Relaxed structures: P4mm BaTiO3(110) on R-3c AlF3(10-14)

3 cells of BaTiO3(110) on 2 of AlF3(10-14), with [1-11] along [20-2-1]; the film is strained by +0.2% and −2.7% in the plane and +1.6% along its normal. The learned potential PET-MAD placed the film on the substrate, for up to three pairs of terminations. DFT then relaxed up to 6 Å on each side of the interface, with the rest of the substrate held and the rest of the film rigid, and the same atoms of each slab alone.

The interface (32 Al, 21 Ba, 96 F, 63 O and 21 Ti atoms), relaxed in r2SCAN+rVV10:
233
Lattice="0 6.9255 0 -9.5902 0 0 0 0 53.76" pbc="T T F"
F -7.95 1.26 6.722
F -3.155 1.26 6.722
F -6.472 4.708 6.702
F -1.677 4.708 6.702
Al -7.239 1.037 8.191
Al -2.444 1.037 8.191
Al -7.151 4.495 8.187
Al -2.356 4.495 8.187
F -6.693 2.757 8.291
F -1.898 2.757 8.291
F -7.683 6.22 8.289
F -2.888 6.22 8.289
F -8.667 4.078 9.05
F -3.872 4.078 9.05
F -5.718 0.62 9.05
F -0.922 0.62 9.05
F -8.187 1.332 9.659
F -3.392 1.332 9.659
F -6.195 4.795 9.65
F -1.4 4.795 9.65
Al -4.818 0.869 10.617
Al -0.022 0.869 10.617
F -5.299 2.608 10.638
F -0.504 2.608 10.638
Al -9.569 4.331 10.615
Al -4.774 4.331 10.615
F -9.09 6.071 10.637
F -4.295 6.071 10.637
F -6.269 0.449 11.582
F -1.473 0.449 11.582
F -8.12 3.911 11.584
F -3.325 3.911 11.584
F -8.658 1.129 12.134
F -3.863 1.129 12.134
F -5.729 4.591 12.132
F -0.934 4.591 12.132
Al -7.193 0.713 13.111
Al -2.398 0.713 13.111
F -6.708 2.445 13.111
F -1.913 2.445 13.111
Al -7.193 4.176 13.111
Al -2.398 4.176 13.111
F -7.677 5.907 13.111
F -2.882 5.907 13.111
F -5.752 0.306 14.106
F -0.957 0.306 14.106
F -8.634 3.769 14.106
F -3.839 3.769 14.106
F -8.149 0.977 14.61
F -3.354 0.977 14.61
F -6.236 4.44 14.61
F -1.441 4.44 14.61
Al -4.795 0.571 15.605
Al 0 0.571 15.605
F -5.28 2.302 15.605
F -0.484 2.302 15.605
Al -4.795 4.033 15.605
Al 0 4.033 15.605
F -9.106 5.765 15.605
F -4.311 5.765 15.605
F -6.236 0.164 16.601
F -1.441 0.164 16.601
F -8.149 3.627 16.601
F -3.354 3.627 16.601
F -8.634 0.835 17.105
F -3.839 0.835 17.105
F -5.752 4.298 17.105
F -0.957 4.298 17.105
Al -7.193 0.428 18.1
Al -2.398 0.428 18.1
F -6.708 2.159 18.1
F -1.913 2.159 18.1
Al -7.193 3.891 18.1
Al -2.398 3.891 18.1
F -7.677 5.622 18.1
F -2.882 5.622 18.1
F -5.752 0.021 19.095
F -0.957 0.021 19.095
F -8.634 3.484 19.095
F -3.839 3.484 19.095
F -8.149 0.692 19.599
F -3.354 0.692 19.599
F -6.236 4.155 19.599
F -1.441 4.155 19.599
Al -4.795 0.285 20.594
Al 0 0.285 20.594
F -5.28 2.017 20.594
F -0.484 2.017 20.594
Al -4.795 3.748 20.594
Al 0 3.748 20.594
F -9.106 5.479 20.594
F -4.311 5.479 20.594
F -3.341 3.336 21.525
F -1.446 6.795 21.538
F -8.154 3.354 21.614
F -6.218 6.789 21.625
F -8.624 0.527 22.102
F -3.808 0.548 22.103
F -5.744 4 22.119
F -0.985 4.014 22.092
F -1.881 1.898 23.049
Al -7.198 0.134 23.114
Al -2.299 0.15 23.069
F -6.701 1.855 23.084
Al -7.184 3.571 23.121
Al -2.498 3.596 23.055
F -7.623 5.309 23.143
F -2.874 5.362 23.068
F -3.986 3.142 23.95
F -0.801 6.731 23.99
F -8.668 3.083 24.082
F -5.75 6.767 24.167
F -3.201 0.518 24.596
F -1.567 3.889 24.561
F -8.071 0.376 24.664
F -6.315 3.719 24.715
F -4.324 5.216 25.228
Al -0.186 3.451 25.445
Al -4.576 0 25.481
F -8.938 5.007 25.473
F -0.279 1.725 25.721
Al -4.78 3.543 25.677
Al -9.487 6.81 25.681
F -5.283 1.59 25.887
F -1.427 6.22 26.225
F -3.287 3.097 26.299
F -0.555 3.767 27.155
F -4.181 6.582 27.157
O -5.501 4.044 27.314
O -8.647 6.794 27.294
O -2.214 1.535 27.779
Ba -4.641 1.764 28.695
Ba -7.886 4.128 28.676
Ti -4.743 5.056 28.738
Ba -1.507 6.253 28.72
Ti -1.517 2.673 28.804
O -3.108 4.142 28.804
O -6.298 6.462 28.765
Ti -7.954 0.501 28.872
O -9.354 1.896 28.917
O -7.015 1.841 30.103
O -5.498 4.127 30.1
O -8.679 6.378 30.144
O -3.852 6.454 30.136
O -0.634 4.153 30.225
O -2.243 1.821 30.339
Ti -3.137 0.536 31.572
Ba -9.505 1.741 31.642
O -4.674 1.798 31.586
Ti -6.349 2.833 31.602
O -7.839 4.092 31.583
Ba -3.112 4.054 31.611
Ti -9.56 5.124 31.62
Ba -6.279 6.354 31.605
O -1.465 6.392 31.631
O -7.055 1.788 32.966
O -5.462 4.094 33.04
O -0.653 4.085 33.016
O -3.874 6.405 32.991
O -2.271 1.785 33.096
O -8.632 6.413 33.059
Ti -7.991 0.551 34.457
Ba -4.723 1.741 34.457
O -9.422 1.767 34.459
Ti -1.598 2.86 34.457
Ba -7.92 4.05 34.457
O -3.029 4.076 34.459
Ti -4.795 5.168 34.457
O -6.226 6.384 34.459
Ba -1.526 6.358 34.457
O -7.045 1.787 35.917
O -2.249 1.787 35.857
O -5.446 4.096 35.857
O -0.651 4.095 35.917
O -8.642 6.404 35.857
O -3.848 6.404 35.917
Ti -3.196 0.551 37.312
Ba -9.518 1.741 37.312
O -4.627 1.767 37.315
Ti -6.393 2.86 37.312
Ba -3.124 4.05 37.312
O -7.824 4.076 37.315
Ti 0.001 5.168 37.312
Ba -6.321 6.358 37.312
O -1.431 6.384 37.315
O -7.044 1.787 38.712
O -0.651 4.096 38.712
O -3.847 6.404 38.712
O -2.25 1.787 38.772
O -5.447 4.095 38.772
O -8.643 6.404 38.772
Ti -7.991 0.551 40.167
Ba -4.723 1.741 40.168
O -9.422 1.767 40.17
Ti -1.598 2.86 40.167
Ba -7.92 4.05 40.168
O -3.029 4.076 40.17
Ti -4.795 5.168 40.167
O -6.226 6.384 40.17
Ba -1.526 6.358 40.168
O -7.045 1.787 41.627
O -2.249 1.787 41.568
O -5.446 4.096 41.568
O -0.651 4.095 41.627
O -8.642 6.404 41.568
O -3.848 6.404 41.627
Ti -3.181 0.53 43.043
Ba -9.498 1.743 42.987
O -4.647 1.768 43.038
Ti -6.378 2.839 43.043
O -7.844 4.077 43.038
Ba -3.105 4.052 42.987
Ti -9.575 5.147 43.043
Ba -6.302 6.36 42.987
O -1.45 6.385 43.038
O -2.251 1.795 44.382
O -5.448 4.104 44.382
O -8.644 6.412 44.382
O -7.01 1.856 44.495
O -0.616 4.164 44.495
O -3.813 6.473 44.495
Ti -7.999 0.409 45.792
Ti -1.605 2.718 45.792
Ti -4.802 5.026 45.792
O -9.388 1.874 45.889
O -2.995 4.183 45.889
O -6.191 6.492 45.889
Ba -4.698 1.756 46.004
Ba -7.895 4.065 46.004
Ba -1.502 6.373 46.004
O -2.306 1.743 47.053
O -5.503 4.051 47.053
O -8.7 6.36 47.053

The strained slab of P4mm BaTiO3(110) alone (21 Ba, 63 O and 21 Ti atoms), relaxed in r2SCAN+rVV10:
105
Lattice="0 6.9255 0 -9.5902 0 0 0 0 33.6" pbc="T T F"
O -2.308 1.751 7.069
O -5.506 4.059 7.07
O -8.703 6.367 7.07
Ba -4.688 1.777 8.131
Ba -7.885 4.085 8.131
Ba -1.491 6.394 8.132
O -9.387 1.895 8.23
O -2.994 4.204 8.23
O -6.191 6.513 8.229
Ti -7.99 0.426 8.313
Ti -1.596 2.735 8.313
Ti -4.793 5.044 8.313
O -7.006 1.884 9.617
O -0.613 4.192 9.617
O -3.81 6.501 9.617
O -2.247 1.828 9.737
O -5.443 4.136 9.737
O -8.64 6.444 9.737
Ti -3.123 0.516 11.073
Ba -9.478 1.759 11.116
O -4.659 1.812 11.075
Ti -6.32 2.824 11.073
O -7.855 4.12 11.076
Ba -3.084 4.067 11.116
Ti -9.517 5.133 11.073
Ba -6.281 6.376 11.116
O -1.462 6.428 11.075
O -7.05 1.8 12.469
O -0.656 4.108 12.469
O -3.853 6.417 12.469
O -2.249 1.809 12.559
O -5.446 4.117 12.559
O -8.643 6.426 12.559
Ti -7.98 0.569 13.944
O -9.412 1.784 13.947
Ba -4.712 1.759 13.945
Ti -1.587 2.877 13.944
Ba -7.909 4.067 13.945
O -3.018 4.093 13.947
Ti -4.784 5.186 13.944
O -6.215 6.402 13.947
Ba -1.515 6.376 13.945
O -2.238 1.805 15.345
O -5.435 4.113 15.345
O -8.632 6.422 15.345
O -7.034 1.804 15.404
O -0.64 4.112 15.404
O -3.837 6.421 15.404
Ti -3.185 0.569 16.799
Ba -9.507 1.759 16.8
O -4.617 1.784 16.802
Ti -6.382 2.877 16.799
O -7.813 4.093 16.802
Ba -3.114 4.067 16.8
Ti -9.579 5.186 16.799
Ba -6.31 6.376 16.8
O -1.42 6.402 16.802
O -7.033 1.805 18.2
O -0.64 4.113 18.2
O -3.836 6.422 18.2
O -2.239 1.804 18.26
O -5.436 4.112 18.26
O -8.632 6.421 18.26
Ti -7.98 0.569 19.655
O -9.412 1.784 19.657
Ba -4.712 1.759 19.655
Ti -1.587 2.877 19.655
Ba -7.909 4.067 19.655
O -3.018 4.093 19.657
Ti -4.784 5.186 19.655
O -6.215 6.402 19.657
Ba -1.515 6.376 19.655
O -7.034 1.804 21.115
O -2.238 1.805 21.055
O -5.435 4.113 21.055
O -0.64 4.112 21.115
O -8.632 6.422 21.055
O -3.837 6.421 21.115
Ti -3.17 0.548 22.531
Ba -9.488 1.761 22.475
O -4.636 1.786 22.525
Ti -6.367 2.856 22.531
O -7.833 4.094 22.525
Ba -3.094 4.069 22.475
Ti -9.564 5.165 22.531
Ba -6.291 6.378 22.475
O -1.44 6.403 22.525
O -2.24 1.813 23.869
O -5.437 4.121 23.869
O -8.633 6.43 23.869
O -6.999 1.873 23.982
O -0.605 4.182 23.982
O -3.802 6.49 23.982
Ti -7.988 0.427 25.28
Ti -1.595 2.735 25.28
Ti -4.791 5.044 25.28
O -9.377 1.892 25.376
O -2.984 4.2 25.376
O -6.181 6.509 25.376
Ba -4.688 1.774 25.492
Ba -7.884 4.082 25.492
Ba -1.491 6.391 25.492
O -2.296 1.76 26.54
O -5.492 4.068 26.54
O -8.689 6.377 26.54

The interface (32 Al, 21 Ba, 96 F, 63 O and 21 Ti atoms), relaxed in r2SCAN+rVV10:
233
Lattice="0 6.9255 0 -9.5902 0 0 0 0 53.76" pbc="T T F"
F -7.52 1.108 6.613
F -2.725 1.108 6.613
F -6.388 4.782 6.85
F -1.593 4.782 6.85
Al -7.21 1 8.224
Al -2.415 1 8.224
F -6.756 2.754 8.344
F -1.961 2.754 8.344
Al -7.179 4.502 8.28
Al -2.384 4.502 8.28
F -7.77 6.205 8.364
F -2.975 6.205 8.364
F -5.715 0.606 9.119
F -0.92 0.606 9.119
F -8.711 4.073 9.118
F -3.916 4.073 9.118
F -8.21 1.327 9.671
F -3.414 1.327 9.671
F -6.23 4.785 9.75
F -1.435 4.785 9.75
Al -4.813 0.862 10.683
Al -0.018 0.862 10.683
F -5.307 2.594 10.702
F -0.512 2.594 10.702
Al -9.578 4.321 10.694
Al -4.783 4.321 10.694
F -9.1 6.06 10.716
F -4.305 6.06 10.716
F -6.276 0.455 11.651
F -1.481 0.455 11.651
F -8.109 3.909 11.652
F -3.314 3.909 11.652
F -8.633 1.135 12.181
F -3.838 1.135 12.181
F -5.738 4.587 12.207
F -0.943 4.587 12.207
Al -7.193 0.713 13.187
Al -2.398 0.713 13.187
F -6.708 2.445 13.187
F -1.913 2.445 13.187
Al -7.193 4.176 13.187
Al -2.398 4.176 13.187
F -7.677 5.907 13.187
F -2.882 5.907 13.187
F -5.752 0.306 14.182
F -0.957 0.306 14.182
F -8.634 3.769 14.182
F -3.839 3.769 14.182
F -8.149 0.977 14.686
F -3.354 0.977 14.686
F -6.236 4.44 14.686
F -1.441 4.44 14.686
Al -4.795 0.571 15.681
Al 0 0.571 15.681
F -5.28 2.302 15.681
F -0.484 2.302 15.681
Al -4.795 4.033 15.681
Al 0 4.033 15.681
F -9.106 5.765 15.681
F -4.311 5.765 15.681
F -6.236 0.164 16.676
F -1.441 0.164 16.676
F -8.149 3.627 16.676
F -3.354 3.627 16.676
F -8.634 0.835 17.18
F -3.839 0.835 17.18
F -5.752 4.298 17.18
F -0.957 4.298 17.18
Al -7.193 0.428 18.176
Al -2.398 0.428 18.176
F -6.708 2.159 18.176
F -1.913 2.159 18.176
Al -7.193 3.891 18.176
Al -2.398 3.891 18.176
F -7.677 5.622 18.176
F -2.882 5.622 18.176
F -5.752 0.021 19.171
F -0.957 0.021 19.171
F -8.634 3.484 19.171
F -3.839 3.484 19.171
F -8.149 0.692 19.675
F -3.354 0.692 19.675
F -6.236 4.155 19.675
F -1.441 4.155 19.675
Al -4.795 0.285 20.67
Al 0 0.285 20.67
F -5.28 2.017 20.67
F -0.484 2.017 20.67
Al -4.795 3.748 20.67
Al 0 3.748 20.67
F -9.106 5.479 20.67
F -4.311 5.479 20.67
F -3.342 3.349 21.639
F -8.156 3.359 21.761
F -6.181 6.809 21.758
F -1.375 6.81 21.767
F -8.56 0.593 22.054
F -3.812 0.574 22.136
F -5.701 4.021 22.204
F -0.961 4.033 22.174
F -1.915 1.905 23.13
Al -2.419 3.627 23.141
Al -7.272 0.186 23.188
Al -2.437 0.195 23.202
F -6.629 1.887 23.208
F -7.622 5.336 23.213
F -2.877 5.372 23.156
Al -7.075 3.626 23.267
F -3.833 3.224 24.154
F -8.44 3.176 24.341
F -8.479 0.538 24.399
F -6.007 6.711 24.408
F -1.266 6.828 24.476
F -3.564 0.577 24.587
F -1.471 3.808 24.655
F -6.076 3.867 24.823
F -9.292 5.249 25.289
Al -0.005 3.561 25.579
F -4.063 5.349 25.559
Al -4.846 0.014 25.651
Al -0.054 0.058 25.809
Al -4.483 3.544 25.824
F -0.351 1.881 25.902
F -5.115 1.761 26
F -2.945 2.903 26.512
F -8.122 6.808 26.592
F -5.649 6.568 27.152
F -9.487 3.973 27.285
O -1.137 6.713 27.303
O -4.859 4.063 27.496
O -7.6 2.123 27.643
Ba -2.141 4.186 28.704
O -3.607 6.592 28.728
Ti -1.938 0.559 28.811
Ba -5.308 1.822 28.821
O -0.573 1.955 28.92
Ti -8.436 2.895 28.89
Ti -5.325 5.167 28.865
Ba -8.449 6.515 28.939
O -6.982 4.373 29.012
O -2.934 1.957 30.198
O -4.501 4.246 30.206
O -1.292 6.507 30.188
O -6.073 6.589 30.247
O -7.706 1.917 30.334
O -9.375 4.283 30.283
Ti -6.826 0.664 31.698
O -5.298 1.924 31.681
Ba -0.48 1.857 31.686
Ti -3.615 2.939 31.658
Ba -6.864 4.173 31.719
O -2.132 4.226 31.677
Ti -0.44 5.237 31.696
O -8.493 6.522 31.718
Ba -3.668 6.479 31.654
O -2.909 1.911 33.047
O -9.315 4.203 33.082
O -4.515 4.228 33.129
O -6.095 6.537 33.077
O -1.329 6.538 33.127
O -7.698 1.908 33.151
Ti -1.976 0.674 34.533
Ba -5.245 1.864 34.534
O -0.545 1.89 34.536
Ti -8.37 2.983 34.533
O -6.939 4.198 34.536
Ba -2.048 4.173 34.534
Ti -5.173 5.291 34.533
Ba -8.442 6.481 34.534
O -3.742 6.507 34.536
O -7.719 1.91 35.934
O -4.522 4.218 35.934
O -1.325 6.527 35.934
O -2.923 1.909 35.994
O -9.316 4.218 35.994
O -6.12 6.526 35.994
Ti -6.771 0.674 37.389
O -5.34 1.89 37.391
Ba -0.45 1.864 37.389
Ti -3.575 2.983 37.389
Ba -6.843 4.173 37.389
O -2.143 4.198 37.391
Ti -0.378 5.291 37.389
O -8.537 6.507 37.391
Ba -3.647 6.481 37.389
O -7.718 1.909 38.849
O -2.924 1.91 38.789
O -9.317 4.218 38.789
O -4.521 4.218 38.849
O -6.12 6.527 38.789
O -1.324 6.526 38.849
Ti -1.976 0.674 40.244
Ba -5.245 1.864 40.245
O -0.545 1.89 40.247
Ti -8.37 2.983 40.244
O -6.939 4.198 40.247
Ba -2.048 4.173 40.245
Ti -5.173 5.291 40.244
Ba -8.442 6.481 40.245
O -3.742 6.507 40.247
O -7.719 1.91 41.645
O -4.522 4.218 41.645
O -1.325 6.527 41.645
O -2.923 1.909 41.704
O -9.316 4.218 41.704
O -6.12 6.526 41.704
Ti -6.786 0.653 43.12
O -5.32 1.891 43.114
Ba -0.469 1.866 43.064
Ti -3.59 2.961 43.12
Ba -6.863 4.175 43.064
O -2.124 4.199 43.114
Ti -0.393 5.27 43.12
O -8.517 6.508 43.114
Ba -3.666 6.483 43.064
O -7.717 1.918 44.459
O -4.52 4.226 44.459
O -1.323 6.535 44.459
O -2.958 1.978 44.572
O -9.351 4.287 44.572
O -6.155 6.595 44.572
Ti -1.969 0.532 45.869
Ti -8.362 2.84 45.869
Ti -5.165 5.149 45.869
O -0.579 1.997 45.965
O -6.973 4.306 45.965
O -3.776 6.614 45.965
Ba -5.269 1.879 46.081
Ba -2.072 4.188 46.081
Ba -8.466 6.496 46.081
O -7.661 1.865 47.13
O -4.465 4.174 47.13
O -1.268 6.482 47.13

The interface (32 Al, 21 Ba, 96 F, 63 O and 21 Ti atoms), relaxed in r2SCAN+rVV10:
233
Lattice="0 6.9255 0 -9.5902 0 0 0 0 53.76" pbc="T T F"
F -7.797 1.226 6.647
F -3.002 1.226 6.647
F -6.757 4.646 6.583
F -1.962 4.646 6.583
Al -7.208 1.037 8.169
Al -2.413 1.037 8.169
Al -7.195 4.486 8.155
Al -2.4 4.486 8.155
F -6.684 2.761 8.288
F -1.889 2.761 8.288
F -7.676 6.227 8.29
F -2.881 6.227 8.29
F -5.688 0.613 9.019
F -0.893 0.613 9.019
F -8.696 4.066 9.019
F -3.901 4.066 9.019
F -8.18 1.341 9.627
F -3.385 1.341 9.627
F -6.202 4.793 9.602
F -1.407 4.793 9.602
Al -4.807 0.867 10.589
Al -0.012 0.867 10.589
F -5.296 2.601 10.619
F -0.501 2.601 10.619
Al -9.583 4.33 10.582
Al -4.788 4.33 10.582
F -9.085 6.068 10.605
F -4.29 6.068 10.605
F -6.263 0.432 11.552
F -1.468 0.432 11.552
F -8.129 3.917 11.56
F -3.334 3.917 11.56
F -8.653 1.127 12.102
F -3.858 1.127 12.102
F -5.746 4.591 12.091
F -0.951 4.591 12.091
Al -7.193 0.713 13.08
Al -2.398 0.713 13.08
F -6.708 2.445 13.08
F -1.913 2.445 13.08
Al -7.193 4.176 13.08
Al -2.398 4.176 13.08
F -7.677 5.907 13.08
F -2.882 5.907 13.08
F -5.752 0.306 14.075
F -0.957 0.306 14.075
F -8.634 3.769 14.075
F -3.839 3.769 14.075
F -8.149 0.977 14.579
F -3.354 0.977 14.579
F -6.236 4.44 14.579
F -1.441 4.44 14.579
Al -4.795 0.571 15.574
Al 0 0.571 15.574
F -5.28 2.302 15.574
F -0.484 2.302 15.574
Al -4.795 4.033 15.574
Al 0 4.033 15.574
F -9.106 5.765 15.574
F -4.311 5.765 15.574
F -6.236 0.164 16.569
F -1.441 0.164 16.569
F -8.149 3.627 16.569
F -3.354 3.627 16.569
F -8.634 0.835 17.073
F -3.839 0.835 17.073
F -5.752 4.298 17.073
F -0.957 4.298 17.073
Al -7.193 0.428 18.069
Al -2.398 0.428 18.069
F -6.708 2.159 18.069
F -1.913 2.159 18.069
Al -7.193 3.891 18.069
Al -2.398 3.891 18.069
F -7.677 5.622 18.069
F -2.882 5.622 18.069
F -5.752 0.021 19.064
F -0.957 0.021 19.064
F -8.634 3.484 19.064
F -3.839 3.484 19.064
F -8.149 0.692 19.568
F -3.354 0.692 19.568
F -6.236 4.155 19.568
F -1.441 4.155 19.568
Al -4.795 0.285 20.563
Al 0 0.285 20.563
F -5.28 2.017 20.563
F -0.484 2.017 20.563
Al -4.795 3.748 20.563
Al 0 3.748 20.563
F -9.106 5.479 20.563
F -4.311 5.479 20.563
F -3.448 3.338 21.687
F -1.377 6.836 21.657
F -8.267 3.381 21.757
F -6.125 6.856 21.768
F -3.771 0.647 21.93
F -1.063 4.067 21.896
F -5.826 4.015 22.028
F -8.572 0.562 22.066
Al -2.512 0.187 23.046
F -2.923 5.364 22.965
F -1.954 1.911 23.115
Al -2.3 3.683 23.067
F -7.68 5.408 23.147
Al -7.204 0.208 23.224
F -6.773 1.95 23.202
Al -7.172 3.698 23.185
F -1.001 4.091 24.199
F -3.751 0.345 24.278
F -1.313 6.663 24.295
F -3.471 3.449 24.401
F -5.976 4.142 24.494
F -8.363 0.407 24.642
F -8.277 3.436 24.581
F -6.043 6.807 24.561
F -0.47 1.884 25.338
F -5.319 2.059 25.392
Al -0.258 0.182 25.561
Al -4.682 3.68 25.595
Al -4.723 0.4 25.839
Al -0.093 3.624 25.751
F -9.337 5.455 25.928
F -4.585 5.414 26.023
F -1.699 3.654 26.385
F -3.212 0.953 26.473
F -0.645 0.445 27.261
F -4.349 3.241 27.264
O -8.841 3.258 27.34
O -5.622 0.561 27.459
O -2.621 5.395 27.797
Ba -1.805 2.921 28.707
Ba -8.101 0.675 28.813
Ti -4.976 1.636 28.88
O -6.537 3.04 28.869
Ti -8.226 3.976 28.938
Ba -4.919 5.265 28.892
O -0.054 5.335 28.965
Ti -1.778 6.265 28.951
O -3.34 0.781 29.064
O -5.763 0.714 30.234
O -8.939 2.949 30.224
O -7.302 5.341 30.223
O -0.872 0.759 30.292
O -4.119 3.054 30.269
O -2.498 5.312 30.416
Ba -3.367 0.637 31.742
O -8.11 0.683 31.696
Ti -0.212 1.702 31.714
Ba -6.54 2.939 31.713
O -1.728 2.984 31.733
Ti -3.367 4.023 31.69
Ba -0.162 5.241 31.734
O -4.946 5.32 31.706
Ti -6.597 6.329 31.722
O -0.917 0.669 33.105
O -4.132 2.989 33.104
O -7.321 5.298 33.085
O -5.729 0.678 33.155
O -8.897 3 33.159
O -2.527 5.294 33.199
Ba -8.181 0.632 34.566
O -3.29 0.658 34.568
Ti -5.056 1.751 34.566
Ba -1.787 2.941 34.566
O -6.487 2.966 34.568
Ti -8.252 4.059 34.566
Ba -4.984 5.249 34.566
O -0.093 5.275 34.568
Ti -1.859 6.368 34.566
O -5.707 0.678 35.966
O -0.912 0.677 36.026
O -8.903 2.987 35.966
O -4.109 2.986 36.026
O -7.306 5.294 36.026
O -2.51 5.295 35.966
Ba -3.385 0.632 37.422
O -8.085 0.658 37.424
Ti -0.26 1.751 37.421
Ba -6.582 2.941 37.422
O -1.692 2.966 37.424
Ti -3.457 4.059 37.421
Ba -0.189 5.249 37.422
O -4.888 5.275 37.424
Ti -6.654 6.368 37.421
O -0.911 0.678 38.822
O -4.108 2.987 38.822
O -7.305 5.295 38.822
O -5.707 0.677 38.881
O -8.904 2.986 38.881
O -2.511 5.294 38.881
Ba -8.181 0.632 40.277
O -3.29 0.658 40.279
Ti -5.056 1.751 40.277
Ba -1.787 2.941 40.277
O -6.487 2.966 40.279
Ti -8.252 4.059 40.277
Ba -4.984 5.249 40.277
O -0.093 5.275 40.279
Ti -1.859 6.368 40.277
O -5.707 0.678 41.677
O -0.912 0.677 41.737
O -8.903 2.987 41.677
O -4.109 2.986 41.737
O -7.306 5.294 41.737
O -2.51 5.295 41.677
Ba -3.366 0.634 43.096
O -8.105 0.659 43.147
Ba -6.563 2.943 43.096
O -1.711 2.967 43.147
O -4.908 5.276 43.147
Ba -0.169 5.251 43.096
Ti -0.246 1.73 43.153
Ti -3.442 4.038 43.153
Ti -6.639 6.346 43.153
O -5.709 0.686 44.491
O -8.905 2.994 44.491
O -2.512 5.303 44.491
O -0.877 0.747 44.604
O -4.074 3.055 44.604
O -7.271 5.364 44.604
Ti -5.063 1.609 45.901
Ti -8.26 3.917 45.901
Ti -1.866 6.226 45.901
O -3.256 0.765 45.998
O -6.452 3.074 45.998
O -0.059 5.382 45.998
Ba -8.156 0.647 46.114
Ba -1.763 2.956 46.114
Ba -4.959 5.264 46.114
O -5.764 0.633 47.162
O -8.961 2.942 47.162
O -2.567 5.25 47.162
